Relaxed structures from a DFT study of a Si vacancy near the interface of HfO2 on Si(001)

They can include metastable forms and reference structures, such as a clean host or a free molecule. Learned potentials proposed many of the starting structures, and made any amorphous part.

A periodic cell (H4Hf39O90Si103, charge -3, net moment 1 μB), relaxed in r2SCAN:
236
Lattice="10.8885 0 0 0 10.8885 0 -0.3885 -0.5417 31.6355" pbc="T T T"
O 1.376 9.297 0.147
O 1.24 4.104 0.247
Si 7.679 8.33 0.388
Si 0.21 10.427 0.429
Si 5.379 10.656 0.436
Si 2.448 3.024 0.558
Si 7.477 3.138 0.744
Si 0.026 5.135 0.674
Si 2.427 8.165 0.708
Si 5.88 4.947 0.751
Si 1.287 1.248 1.714
Si 9.375 9.414 1.724
Si 6.571 1.284 1.84
Si 9.352 3.964 1.943
Si 4.008 4.08 1.934
Si 6.79 6.746 1.94
Si 3.971 9.441 1.901
Si 1.177 6.695 1.998
Si 8.053 10.818 3.126
Si 10.768 2.543 3.168
Si 5.346 8.077 3.248
Si 2.584 10.809 3.235
Si 5.253 2.619 3.281
Si 2.625 5.399 3.312
Si 10.681 8.09 3.27
Si 8.166 5.427 3.369
Si 9.399 1.234 4.573
Si 3.919 1.268 4.633
Si 1.203 3.968 4.561
Si 6.672 4.02 4.58
Si 3.95 6.798 4.648
Si 1.246 9.381 4.643
Si 6.73 9.463 4.564
Si 9.546 6.71 4.8
Si 5.325 -0.081 5.933
Si 8.034 2.647 5.917
Si 2.563 2.66 5.947
Si 5.285 5.373 5.943
Si 8.065 8.105 5.984
Si 10.748 10.77 5.961
Si 2.519 7.924 6.128
Si 0.127 5.36 6.163
Si 3.906 9.466 7.245
Si 1.167 1.324 7.301
Si 6.625 1.337 7.295
Si 9.39 4.036 7.25
Si 3.705 4.237 7.283
Si 6.629 6.778 7.299
Si 9.473 9.375 7.385
Si 1.895 5.993 8.064
Si 2.545 -0.048 8.614
Si 5.175 2.781 8.606
Si 8.028 5.425 8.612
Si 5.227 8.132 8.647
Si 8.012 -0.064 8.673
Si 10.695 2.703 8.661
Si 0.03 7.911 8.717
Si 1.148 4.254 9.836
Si 3.689 6.786 9.825
Si 6.594 4.124 9.946
Si 3.837 1.376 9.975
Si 9.324 1.367 10.011
Si 9.334 6.787 10.046
Si 1.175 9.512 10.009
Si 6.563 9.508 10.008
Si 5.156 5.467 11.245
Si 10.717 0.025 11.334
Si 2.466 2.808 11.265
Si 7.957 2.784 11.321
Si 5.183 0.012 11.351
Si 10.686 5.413 11.392
Si 7.897 8.119 11.352
Si 2.553 8.178 11.353
Si 6.541 1.454 12.613
Si 9.32 9.515 12.581
Si 1.162 1.413 12.728
Si 3.89 4.066 12.663
Si 1.223 6.783 12.709
Si 6.524 6.752 12.735
Si 9.322 4.082 12.781
Si 3.852 9.524 12.777
Si 7.956 0.074 13.777
Si 10.663 8.163 13.917
Si 2.499 0.035 14.139
Si 5.214 2.727 14.083
Si 2.626 5.43 14.066
Si 7.928 5.406 14.148
Si 5.184 8.114 14.122
Si -0.161 2.759 14.155
Si 6.648 9.632 15.128
Si 9.197 1.349 15.282
Si 9.431 6.792 15.363
Si 1.075 9.465 15.375
Si 3.924 1.336 15.547
Si 1.289 4.13 15.51
Si 6.54 4.05 15.561
Si 3.893 6.74 15.623
Si 8.098 8.378 16.372
Si 10.296 -0.257 16.505
Si 1.948 7.663 16.598
Si 5.525 0.017 16.712
Si 7.63 2.325 16.733
Si 0.306 5.915 16.669
Si 2.895 3.002 16.873
Si 5.123 5.225 17.075
O 9.158 9.513 17.188
O 6.592 1.144 17.326
O 6.996 7.675 17.319
O 4.019 4.04 17.616
H 8.322 2.89 17.926
O 10.586 0.44 17.997
H 2.155 8.119 17.997
O 4.998 9.914 17.961
O -0.051 5.458 18.199
O 2.359 2.366 18.308
O 5.742 5.775 18.515
Hf 5.969 8.02 18.978
Hf 9.215 10.242 19.263
Hf 0.976 1.407 19.415
O 7.697 9.005 19.409
O 1.665 10.315 19.54
O 3.9 7.91 19.575
Hf 3.673 10.014 19.673
O 10.567 2.859 19.772
O 8.068 0.906 19.869
O 4.297 1.087 19.933
Hf 10.111 4.884 19.927
O 8.572 6.179 19.857
O 5.942 3.031 20.029
Hf 3.898 3.194 20.118
O 10.094 8.77 20.301
Hf 6.806 4.989 20.398
O 2.457 4.59 20.467
O 8.483 3.796 20.604
O 5.469 9.771 20.628
Hf 6.225 0.945 20.749
O 6.497 7.155 20.719
O 10.472 0.399 20.764
O 2.054 1.991 21.049
O 4.795 5.092 21.021
Hf 3.333 6.645 21.119
Hf 8.357 7.869 21.155
Hf 9.203 2.039 21.339
O 0.324 5.293 21.533
Hf 0.847 9.608 21.461
O 1.507 7.669 21.572
O 2.941 10.094 21.625
O 7.609 9.909 21.898
O 7.317 1.966 22.165
O 4.005 2.925 22.196
Hf 1.659 3.824 22.258
O 4.412 7.691 22.326
O 9.131 6.382 22.428
O 6.886 4.98 22.465
O 5.242 0.525 22.637
O -0.241 2.839 22.55
Hf 3.195 0.905 22.707
Hf 5.687 9.147 22.739
O 3.027 5.456 22.926
O 10.185 8.76 22.862
Hf 0.157 6.783 22.991
Hf 5.006 4.545 23.185
O 7.393 7.975 23.244
O 1.065 -0.222 23.253
O 9.203 0.783 23.417
O 2.031 2.279 23.667
Hf 8.613 9.763 23.714
Hf 7.825 6.02 24.009
Hf 0.201 1.499 24.077
Hf 6.799 1.506 24.078
O 0.862 5.06 24.059
O 5.976 3.254 24.346
O 1.649 7.747 24.343
O 6.653 10.376 24.424
O 3.314 -0.22 24.476
O 5.722 5.999 24.514
O 9.942 6.67 24.844
O 4.963 8.603 24.76
Hf 2.621 6.004 24.948
O 3.664 4.249 25.095
O 8.546 4.43 25.22
Hf 1.671 9.6 25.256
O 0.257 2.876 25.539
O 5.145 1.364 25.616
O 8.841 9.625 25.709
O 0.733 0.421 25.787
O 7.988 1.524 25.775
Hf 10.522 4.822 25.773
O 7.657 7.056 25.837
Hf 4.791 10.295 25.892
Hf 5.682 7.272 26.1
Hf 4.384 3.011 26.423
O 3.672 6.835 26.495
O 1.422 5.677 26.554
Hf 9.421 7.785 26.571
O 0.347 8.736 26.706
O 3.06 9.516 26.777
Hf 7.814 3.287 26.867
O 5.958 4.18 26.898
O 6.23 9.207 27.054
Hf 8.014 -0.138 27.329
Hf 0.49 1.832 27.36
O 2.52 2.698 27.361
O 9.794 3.393 27.362
O 9.9 6.006 27.519
O 9.83 0.505 27.871
O 4.513 0.324 27.96
O 7.119 1.695 28.048
Hf 2.375 6.67 28.14
O 6.134 6.729 28.116
O 8.914 8.908 28.219
O 1.45 0.224 28.546
O 7.847 4.324 28.749
O 3.701 5.271 28.695
Hf -0.056 9.727 28.704
O 4.759 2.946 28.781
Hf 3.142 9.935 28.824
Hf 5.876 4.885 28.906
Hf 10.112 4.632 29.037
O 1.646 8.464 28.979
O 0.542 2.972 29.098
O 6.945 -0.46 29.201
Hf 2.516 3.607 29.19
O 1.223 5.366 29.183
O 4.356 8.394 29.201
Hf 6.357 8.463 29.213
Hf 5.655 1.161 29.314
O 7.515 7.33 30.474
O 10.256 10.204 30.537
O 4.441 -0.097 30.633
O 2.806 2.379 30.735
O 5.425 4.865 30.821
H 7.268 2.272 30.881
O 9.815 5.078 30.931
H 2.68 6.949 31.172
O 6.1 8.957 31.547

A periodic cell (H4Hf39O90Si103, charge -2), relaxed in r2SCAN:
236
Lattice="10.8885 0 0 0 10.8885 0 -0.3885 -0.5417 31.6355" pbc="T T T"
O 1.373 9.297 0.148
O 1.237 4.093 0.253
Si 7.678 8.327 0.389
Si 0.207 10.426 0.43
Si 5.378 10.654 0.435
Si 2.449 3.018 0.556
Si 7.476 3.137 0.737
Si 0.027 5.13 0.673
Si 2.425 8.162 0.701
Si 5.878 4.944 0.75
Si 1.286 1.242 1.716
Si 9.374 9.412 1.721
Si 6.571 1.283 1.832
Si 9.35 3.961 1.936
Si 4.008 4.076 1.93
Si 6.787 6.743 1.939
Si 3.968 9.439 1.894
Si 1.178 6.693 1.991
Si 8.051 10.817 3.117
Si 10.763 2.54 3.159
Si 5.343 8.078 3.24
Si 2.583 10.799 3.235
Si 5.253 2.615 3.272
Si 2.624 5.396 3.302
Si 10.679 8.086 3.262
Si 8.165 5.423 3.36
Si 1.202 3.965 4.546
Si 9.397 1.232 4.561
Si 3.917 1.264 4.622
Si 6.674 4.016 4.567
Si 3.955 6.79 4.634
Si 1.237 9.371 4.643
Si 6.727 9.464 4.552
Si 9.54 6.713 4.788
Si 5.322 -0.081 5.92
Si 8.033 2.645 5.904
Si 2.562 2.659 5.93
Si 5.29 5.368 5.927
Si 8.059 8.108 5.971
Si 10.744 10.772 5.951
Si 0.114 5.353 6.141
Si 2.534 7.918 6.122
Si 9.386 4.032 7.241
Si 3.91 9.468 7.241
Si 1.165 1.328 7.284
Si 6.613 1.347 7.28
Si 3.692 4.251 7.255
Si 6.624 6.779 7.282
Si 9.455 9.389 7.368
Si 1.872 6.042 7.96
Si 2.542 -0.043 8.597
Si 10.699 2.708 8.648
Si 5.159 2.795 8.586
Si 8.022 5.425 8.593
Si 5.228 8.131 8.638
Si 8.001 -0.052 8.657
Si 0.015 7.923 8.685
Si 1.158 4.268 9.801
Si 3.682 6.784 9.795
Si 6.587 4.127 9.926
Si 3.833 1.382 9.955
Si 9.323 1.372 9.989
Si 9.329 6.789 10.017
Si 1.17 9.514 9.982
Si 6.562 9.512 9.99
Si 2.458 2.814 11.242
Si 5.15 5.473 11.223
Si 5.18 0.014 11.332
Si 10.717 0.028 11.312
Si 7.956 2.788 11.301
Si 7.894 8.118 11.332
Si 2.551 8.182 11.324
Si 10.682 5.412 11.36
Si 6.542 1.456 12.594
Si 3.88 4.077 12.641
Si 9.316 9.519 12.556
Si 1.16 1.416 12.707
Si 1.207 6.796 12.673
Si 6.517 6.754 12.714
Si 9.316 4.09 12.757
Si 3.843 9.528 12.754
Si 7.953 0.073 13.782
Si 10.657 8.171 13.919
Si 2.497 0.038 14.129
Si 5.213 2.738 14.075
Si -0.169 2.763 14.135
Si 2.609 5.442 14.056
Si 7.921 5.408 14.137
Si 5.176 8.12 14.107
Si 6.65 9.617 15.126
Si 9.208 1.349 15.278
Si 9.422 6.787 15.362
Si 1.085 9.464 15.378
Si 3.923 1.339 15.533
Si 1.28 4.123 15.496
Si 6.543 4.055 15.56
Si 3.883 6.754 15.613
Si 8.092 8.371 16.4
Si 10.3 -0.257 16.531
Si 1.943 7.661 16.623
Si 5.521 0.012 16.721
Si 7.637 2.326 16.745
Si 0.297 5.899 16.687
Si 2.889 2.997 16.877
Si 5.115 5.233 17.085
O 9.156 9.512 17.193
O 6.598 1.139 17.312
O 6.975 7.681 17.327
O 4.006 4.048 17.591
H 8.321 2.884 17.942
O 10.576 0.443 18.011
H 2.122 8.094 18.031
O 4.989 9.919 17.96
O -0.045 5.455 18.214
O 2.345 2.354 18.295
O 5.725 5.779 18.521
Hf 5.964 8.021 19.011
Hf 9.215 10.243 19.29
Hf 0.98 1.412 19.439
O 7.702 8.999 19.412
O 1.663 10.315 19.542
O 3.896 7.91 19.578
Hf 3.67 10.018 19.689
O 10.564 2.859 19.779
O 8.069 0.909 19.878
O 4.308 1.086 19.932
O 8.569 6.171 19.857
O 5.953 3.031 20.035
Hf 10.109 4.88 19.952
Hf 3.912 3.192 20.167
O 10.099 8.765 20.31
Hf 6.813 4.981 20.425
O 2.463 4.587 20.479
O 8.49 3.794 20.635
O 5.476 9.759 20.625
O 6.502 7.148 20.734
O 10.473 0.397 20.776
Hf 6.229 0.932 20.765
O 4.801 5.085 21.04
O 2.064 1.992 21.058
Hf 3.333 6.642 21.134
Hf 8.364 7.868 21.17
Hf 9.203 2.032 21.365
O 0.332 5.295 21.544
Hf 0.85 9.604 21.474
O 1.512 7.667 21.58
O 2.944 10.091 21.63
O 7.617 9.907 21.896
O 7.312 1.959 22.18
O 4.019 2.913 22.219
Hf 1.659 3.828 22.278
O 4.415 7.691 22.333
O 9.136 6.378 22.429
O 6.892 4.973 22.482
O 5.239 0.506 22.643
O -0.236 2.841 22.559
Hf 3.192 0.892 22.734
Hf 5.693 9.142 22.755
O 3.031 5.456 22.936
O 10.191 8.761 22.867
Hf 0.161 6.784 23.005
Hf 5.011 4.548 23.21
O 7.404 7.977 23.25
O 1.076 -0.215 23.255
O 9.213 0.783 23.413
O 2.034 2.281 23.678
Hf 8.618 9.767 23.724
Hf 7.835 6.02 24.023
Hf 0.205 1.5 24.09
Hf 6.798 1.505 24.097
O 0.866 5.059 24.067
O 1.65 7.747 24.35
O 5.977 3.255 24.37
O 6.666 10.374 24.428
O 3.314 -0.224 24.491
O 5.732 6.003 24.521
O 9.944 6.67 24.849
O 4.97 8.605 24.765
Hf 2.624 6.007 24.962
O 3.67 4.254 25.102
O 8.552 4.431 25.227
Hf 1.671 9.595 25.275
O 0.264 2.877 25.548
O 5.147 1.357 25.621
O 8.852 9.626 25.715
O 0.732 0.418 25.793
O 7.998 1.526 25.777
Hf 10.527 4.821 25.784
O 7.662 7.059 25.844
Hf 4.79 10.292 25.909
Hf 5.688 7.273 26.111
Hf 4.393 3.012 26.428
O 3.677 6.839 26.501
O 1.426 5.681 26.563
Hf 9.425 7.785 26.582
O 0.352 8.732 26.718
O 3.061 9.513 26.789
Hf 7.82 3.289 26.876
O 5.964 4.184 26.905
O 6.234 9.206 27.06
Hf 8.02 -0.137 27.337
Hf 0.496 1.833 27.37
O 2.527 2.699 27.364
O 9.8 3.393 27.369
O 9.904 6.006 27.524
O 9.834 0.506 27.879
O 4.515 0.321 27.966
O 7.119 1.694 28.047
O 6.141 6.73 28.121
Hf 2.383 6.675 28.152
O 8.917 8.909 28.226
O 1.453 0.225 28.553
O 3.708 5.272 28.697
Hf -0.053 9.729 28.714
O 4.764 2.947 28.782
O 7.852 4.322 28.756
Hf 3.143 9.937 28.839
Hf 5.883 4.888 28.911
Hf 10.12 4.633 29.043
O 1.648 8.467 28.992
O 0.55 2.975 29.102
O 6.948 -0.459 29.206
Hf 2.525 3.608 29.191
O 1.23 5.369 29.191
O 4.356 8.39 29.203
Hf 6.358 8.464 29.218
Hf 5.658 1.161 29.317
O 7.515 7.325 30.477
O 10.252 10.21 30.542
O 4.438 -0.1 30.633
O 2.81 2.376 30.736
O 5.419 4.867 30.824
H 7.271 2.274 30.876
O 9.816 5.08 30.935
H 2.679 6.948 31.166
O 6.099 8.954 31.55

A periodic cell (H4Hf39O90Si103, charge -2), relaxed in r2SCAN:
236
Lattice="10.8885 0 0 0 10.8885 0 -0.3885 -0.5417 31.6355" pbc="T T T"
O 1.271 4.221 0.247
O 1.396 9.424 0.171
Si 7.674 8.414 0.403
Si 0.208 10.535 0.433
Si 5.387 10.736 0.455
Si 2.458 3.122 0.568
Si 0.042 5.236 0.665
Si 2.446 8.296 0.743
Si 7.513 3.219 0.77
Si 5.899 5.014 0.758
Si 1.284 1.38 1.719
Si 9.368 9.516 1.71
Si 6.577 1.372 1.854
Si 4.03 4.159 1.949
Si 6.77 6.832 1.944
Si 9.383 4.075 1.962
Si 1.192 6.799 1.992
Si 3.97 9.576 1.954
Si 8.06 0.023 3.13
Si 10.801 2.673 3.216
Si 10.679 8.202 3.232
Si 2.603 0.12 3.251
Si 5.274 2.707 3.308
Si 2.64 5.494 3.305
Si 5.331 8.16 3.263
Si 8.155 5.521 3.358
Si 1.202 9.588 4.545
Si 6.715 9.556 4.546
Si 9.405 1.349 4.566
Si 1.273 4.09 4.628
Si 6.699 4.103 4.595
Si 3.923 1.445 4.727
Si 3.959 6.847 4.67
Si 9.507 6.845 4.745
Si 5.335 0.004 5.933
Si 8.074 2.734 5.944
Si 2.54 8.222 5.945
Si 10.749 0.024 5.963
Si 5.329 5.434 5.978
Si 8.04 8.204 5.96
Si 2.626 2.87 6.129
Si 0.046 5.494 6.095
Si 1.216 1.408 7.332
Si 6.689 1.352 7.298
Si 9.456 4.096 7.309
Si 6.667 6.84 7.289
Si 3.964 9.524 7.269
Si 9.381 9.543 7.327
Si 1.467 6.849 7.546
Si 3.987 4.312 7.568
Si 2.567 -0.026 8.617
Si 8.022 5.432 8.614
Si 5.078 7.949 8.63
Si 7.97 -0.053 8.692
Si 5.31 2.692 8.657
Si -0.077 2.792 8.727
Si 10.727 8.148 8.654
Si 3.321 6.167 9.325
Si 6.502 9.378 9.945
Si 3.889 1.325 10.002
Si 9.384 1.36 9.992
Si 6.676 4.062 9.987
Si 1.371 4.22 10.006
Si 9.373 6.744 10.016
Si 1.208 9.499 9.992
Si 5.08 5.348 11.133
Si 2.53 7.907 11.109
Si 5.192 -0.111 11.333
Si 10.734 -0.028 11.326
Si 8.013 2.708 11.341
Si 7.887 8.039 11.311
Si 2.501 2.662 11.375
Si 10.719 5.35 11.389
Si 9.308 9.451 12.537
Si 6.551 1.365 12.587
Si 6.479 6.637 12.645
Si 3.813 9.318 12.627
Si 3.933 3.982 12.679
Si 1.216 6.747 12.676
Si 1.178 1.283 12.769
Si 9.347 4.02 12.777
Si 7.957 -0.005 13.78
Si 10.655 8.112 13.911
Si 2.624 5.366 14.041
Si 2.52 -0.141 14.097
Si 5.24 2.638 14.101
Si -0.141 2.682 14.149
Si 7.905 5.329 14.11
Si 5.171 8.012 14.06
Si 6.637 9.524 15.099
Si 9.216 1.273 15.271
Si 9.411 6.715 15.333
Si 1.089 9.372 15.393
Si 3.926 1.217 15.511
Si 1.299 4.048 15.488
Si 6.564 3.974 15.569
Si 3.888 6.668 15.603
Si 8.094 8.3 16.386
Si 10.307 10.561 16.527
Si 1.94 7.562 16.62
Si 5.528 -0.073 16.709
Si 7.653 2.243 16.746
Si 0.285 5.817 16.66
Si 2.898 2.904 16.856
Si 5.12 5.151 17.077
O 9.15 9.448 17.184
O 6.612 1.049 17.299
O 6.986 7.612 17.328
O 4.023 3.948 17.578
O 10.57 0.385 18.007
H 8.341 2.778 17.95
H 2.108 7.979 18.035
O 5 9.845 17.965
O -0.076 5.389 18.189
O 2.336 2.285 18.277
O 5.711 5.716 18.517
Hf 5.953 7.974 18.988
Hf 9.199 10.205 19.28
Hf 0.969 1.37 19.43
O 7.68 8.969 19.407
O 1.659 10.275 19.544
O 3.888 7.876 19.577
Hf 3.667 9.985 19.69
O 10.559 2.821 19.778
O 8.063 0.877 19.877
O 4.307 1.052 19.922
Hf 10.099 4.845 19.94
O 8.562 6.141 19.858
O 5.945 2.998 20.037
Hf 3.906 3.158 20.155
O 10.081 8.735 20.309
Hf 6.802 4.948 20.418
O 2.456 4.555 20.466
O 8.481 3.762 20.626
O 5.46 9.73 20.639
O 6.487 7.112 20.72
O 10.464 0.362 20.772
Hf 6.226 0.897 20.767
O 2.06 1.961 21.05
O 4.791 5.056 21.038
Hf 3.327 6.616 21.129
Hf 8.343 7.836 21.159
Hf 9.197 2.001 21.359
O 0.321 5.272 21.533
Hf 0.841 9.581 21.473
O 1.504 7.643 21.575
O 2.935 10.067 21.633
O 7.599 9.897 21.894
O 7.305 1.937 22.178
O 4.01 2.89 22.214
Hf 1.649 3.804 22.264
O 4.407 7.664 22.333
O 9.125 6.36 22.429
O 6.883 4.952 22.48
O 5.228 0.489 22.646
O -0.243 2.819 22.551
Hf 3.182 0.875 22.727
Hf 5.676 9.125 22.753
O 3.019 5.432 22.928
O 10.183 8.745 22.866
Hf 0.15 6.766 22.994
Hf 5 4.529 23.203
O 7.389 7.96 23.239
O 1.067 -0.235 23.259
O 9.208 0.765 23.407
O 2.024 2.265 23.673
Hf 8.608 9.75 23.713
Hf 7.821 6.008 24.016
Hf 0.196 1.486 24.088
Hf 6.787 1.492 24.093
O 0.854 5.048 24.06
O 1.642 7.738 24.345
O 5.966 3.243 24.375
O 6.658 10.362 24.431
O 3.306 -0.237 24.492
O 5.718 5.991 24.518
O 9.936 6.666 24.846
O 4.959 8.594 24.767
Hf 2.615 5.998 24.949
O 3.658 4.243 25.096
O 8.543 4.426 25.22
Hf 1.662 9.588 25.269
O 0.25 2.87 25.542
O 5.14 1.347 25.62
O 8.85 9.625 25.708
O 0.733 0.414 25.797
O 7.992 1.525 25.772
Hf 10.516 4.818 25.776
O 7.653 7.055 25.839
Hf 4.784 10.284 25.905
Hf 5.679 7.262 26.106
Hf 4.388 3.009 26.419
O 3.666 6.831 26.494
O 1.414 5.674 26.552
Hf 9.417 7.787 26.575
O 0.35 8.724 26.723
O 3.055 9.506 26.795
Hf 7.809 3.294 26.868
O 5.952 4.194 26.898
O 6.23 9.208 27.058
Hf 8.014 -0.128 27.322
Hf 0.49 1.839 27.366
O 2.52 2.708 27.362
O 9.788 3.397 27.365
O 9.894 6.008 27.519
O 9.827 0.511 27.869
O 4.503 0.333 27.963
O 7.11 1.707 28.037
Hf 2.354 6.683 28.132
O 6.131 6.742 28.126
O 8.912 8.916 28.223
O 1.444 0.234 28.552
O 3.69 5.298 28.705
Hf -0.065 9.74 28.716
O 4.755 2.964 28.781
O 7.841 4.335 28.751
Hf 3.132 9.944 28.833
Hf 5.868 4.898 28.905
Hf 10.101 4.643 29.039
O 1.64 8.474 28.998
O 0.537 2.986 29.103
O 6.944 -0.439 29.198
Hf 2.509 3.632 29.184
O 1.212 5.384 29.181
O 4.367 8.431 29.231
Hf 6.36 8.486 29.21
Hf 5.646 1.175 29.305
O 7.515 7.39 30.501
O 10.251 10.277 30.538
O 4.44 -0.038 30.651
O 2.815 2.441 30.753
O 5.434 4.904 30.824
H 7.312 2.341 30.916
O 9.811 5.146 30.925
H 2.738 7.097 31.223
O 6.093 9.026 31.575

A periodic cell (H4Hf39O90Si103, charge -1, net moment 1 μB), relaxed in r2SCAN:
236
Lattice="10.8885 0 0 0 10.8885 0 -0.3885 -0.5417 31.6355" pbc="T T T"
O 1.329 9.336 0.143
O 1.201 4.148 0.264
Si 7.646 8.376 0.374
Si 0.165 10.471 0.398
Si 5.36 10.704 0.423
Si 2.41 3.067 0.539
Si 7.438 3.171 0.725
Si 5.829 4.97 0.719
Si 10.873 5.182 0.652
Si 2.393 8.213 0.688
Si 1.239 1.301 1.669
Si 9.328 9.475 1.695
Si 6.538 1.328 1.842
Si 9.3 4.011 1.914
Si 3.979 4.096 1.927
Si 6.715 6.788 1.886
Si 3.93 9.505 1.873
Si 1.139 6.743 1.97
Si 8.017 -0.024 3.119
Si 10.712 2.576 3.124
Si 2.555 0.017 3.185
Si 5.309 8.138 3.204
Si 10.628 8.15 3.21
Si 5.225 2.651 3.291
Si 2.589 5.435 3.267
Si 8.059 5.46 3.301
Si 1.17 3.986 4.488
Si 1.16 9.519 4.532
Si 6.675 9.517 4.546
Si 3.878 1.32 4.647
Si 9.355 1.291 4.558
Si 6.63 4.055 4.592
Si 3.942 6.822 4.577
Si 9.391 6.797 4.669
Si 5.285 -0.051 5.945
Si 10.713 -0.04 5.95
Si 8.014 2.689 5.933
Si 5.243 5.427 5.946
Si 10.79 5.374 5.919
Si 2.538 8.136 5.906
Si 2.508 2.725 5.951
Si 7.989 8.153 5.97
Si 1.166 1.355 7.311
Si 6.591 1.377 7.305
Si 9.406 4.041 7.289
Si 3.647 4.314 7.29
Si 1.468 6.518 7.262
Si 6.609 6.787 7.308
Si 9.413 9.442 7.331
Si 3.913 9.461 7.291
Si 2.556 -0.031 8.616
Si 5.131 2.83 8.641
Si 8.02 5.419 8.609
Si -0.019 7.974 8.64
Si 7.994 -0.036 8.693
Si -0.075 2.787 8.713
Si 5.164 8.03 8.699
Si 3.87 1.345 10.003
Si 9.4 1.375 9.99
Si 6.634 4.094 9.971
Si 1.384 4.218 10
Si 3.755 6.581 10.003
Si 9.397 6.722 10.015
Si 6.572 9.445 9.995
Si 1.239 9.462 9.983
Si -0.123 -0.024 11.315
Si 8.015 2.743 11.324
Si 7.959 8.072 11.333
Si 5.228 -0.041 11.354
Si 2.524 2.696 11.393
Si -0.123 5.374 11.398
Si 5.274 5.403 11.374
Si 2.584 8.105 11.361
Si 6.585 1.416 12.611
Si 9.357 9.484 12.568
Si 3.949 4.009 12.733
Si 1.236 6.768 12.734
Si 1.202 1.312 12.781
Si 9.373 4.052 12.778
Si 6.627 6.716 12.789
Si 3.886 9.472 12.773
Si 7.991 0.033 13.795
Si 10.687 8.147 13.96
Si 5.281 2.678 14.139
Si 2.652 5.4 14.094
Si 5.231 8.078 14.129
Si 2.548 -0.041 14.185
Si -0.125 2.709 14.157
Si 8 5.359 14.194
Si 6.69 9.586 15.148
Si 9.242 1.307 15.294
Si 9.47 6.755 15.407
Si 1.127 9.414 15.43
Si 1.315 4.077 15.515
Si 3.965 1.29 15.57
Si 6.606 4.012 15.608
Si 3.931 6.715 15.634
Si 8.122 8.335 16.428
Si 10.334 10.595 16.553
Si 5.561 -0.024 16.749
Si 0.342 5.857 16.711
Si 1.988 7.608 16.654
Si 7.69 2.279 16.785
Si 2.92 2.958 16.895
Si 5.152 5.196 17.104
O 9.185 9.479 17.207
O 6.645 1.094 17.34
O 6.991 7.648 17.336
O 4.038 4.013 17.595
O 10.587 0.428 18.021
H 8.395 2.817 17.976
O 5.016 9.882 17.973
H 2.16 8.035 18.062
O -0.014 5.418 18.231
O 2.364 2.329 18.307
O 5.744 5.753 18.536
Hf 5.974 8.002 19.022
Hf 9.224 10.232 19.3
O 7.709 8.989 19.412
Hf 0.989 1.397 19.453
O 1.672 10.297 19.543
O 3.907 7.891 19.581
Hf 3.677 10 19.699
O 10.573 2.843 19.788
O 8.577 6.157 19.85
O 8.082 0.9 19.885
O 4.322 1.065 19.932
O 5.965 3.015 20.032
Hf 10.113 4.864 19.964
Hf 3.927 3.173 20.175
O 10.109 8.749 20.305
Hf 6.823 4.964 20.431
O 2.473 4.564 20.48
O 8.497 3.78 20.645
O 5.482 9.736 20.631
O 6.512 7.134 20.744
O 10.483 0.381 20.783
Hf 6.241 0.908 20.769
O 4.809 5.068 21.044
O 2.077 1.971 21.068
Hf 3.336 6.624 21.133
Hf 8.376 7.855 21.169
Hf 9.208 2.017 21.375
O 0.344 5.284 21.544
Hf 0.856 9.588 21.475
O 1.518 7.653 21.577
O 2.949 10.076 21.635
O 7.62 9.906 21.89
O 7.31 1.951 22.181
O 4.035 2.894 22.226
Hf 1.664 3.815 22.278
O 4.418 7.674 22.331
O 9.138 6.359 22.419
O 6.897 4.955 22.487
O 5.243 0.488 22.644
O -0.226 2.833 22.559
Hf 3.199 0.881 22.734
Hf 5.696 9.124 22.75
O 3.033 5.442 22.931
O 10.186 8.747 22.855
Hf 0.162 6.774 22.998
Hf 5.014 4.536 23.211
O 7.412 7.971 23.245
O 1.072 -0.237 23.263
O 9.22 0.779 23.401
O 2.04 2.268 23.682
Hf 8.621 9.764 23.714
Hf 7.834 6.016 24.014
Hf 0.209 1.49 24.088
Hf 6.788 1.498 24.091
O 0.865 5.052 24.062
O 1.643 7.741 24.343
O 5.983 3.254 24.39
O 6.672 10.366 24.431
O 3.307 -0.237 24.489
O 5.727 6 24.512
O 9.939 6.667 24.84
O 4.968 8.6 24.755
Hf 2.621 6.002 24.949
O 3.666 4.249 25.092
O 8.549 4.429 25.214
Hf 1.663 9.59 25.262
O 0.254 2.872 25.541
O 5.137 1.348 25.599
O 8.861 9.627 25.705
O 0.731 0.413 25.796
O 7.998 1.525 25.765
Hf 10.521 4.817 25.77
O 7.656 7.054 25.84
Hf 4.787 10.286 25.895
Hf 5.68 7.266 26.096
Hf 4.387 3.005 26.41
O 1.417 5.674 26.549
O 3.666 6.843 26.489
Hf 9.415 7.783 26.57
O 0.352 8.722 26.723
O 3.057 9.503 26.784
Hf 7.806 3.296 26.852
O 5.948 4.194 26.893
O 6.232 9.207 27.05
Hf 8.015 -0.128 27.314
O 2.514 2.703 27.346
Hf 0.486 1.837 27.361
O 9.783 3.394 27.359
O 9.897 6.004 27.512
O 4.503 0.331 27.943
O 9.825 0.507 27.864
O 7.106 1.707 28.023
Hf 2.35 6.681 28.124
O 6.124 6.739 28.111
O 8.906 8.91 28.214
O 1.441 0.232 28.551
O 7.834 4.332 28.743
O 3.686 5.293 28.675
Hf -0.064 9.731 28.693
O 4.743 2.957 28.764
Hf 3.13 9.943 28.813
Hf 5.865 4.896 28.884
Hf 10.101 4.638 29.024
O 1.644 8.474 28.994
O 0.538 2.986 29.093
O 6.941 -0.44 29.19
Hf 2.513 3.628 29.162
O 1.211 5.379 29.182
O 4.371 8.434 29.227
Hf 6.359 8.484 29.184
Hf 5.645 1.174 29.286
O 7.498 7.361 30.477
O 10.214 10.242 30.515
O 4.43 -0.04 30.635
O 2.785 2.427 30.736
O 5.365 4.87 30.796
H 7.244 2.288 30.875
O 9.779 5.12 30.915
H 2.659 6.991 31.169
O 6.084 9.008 31.561
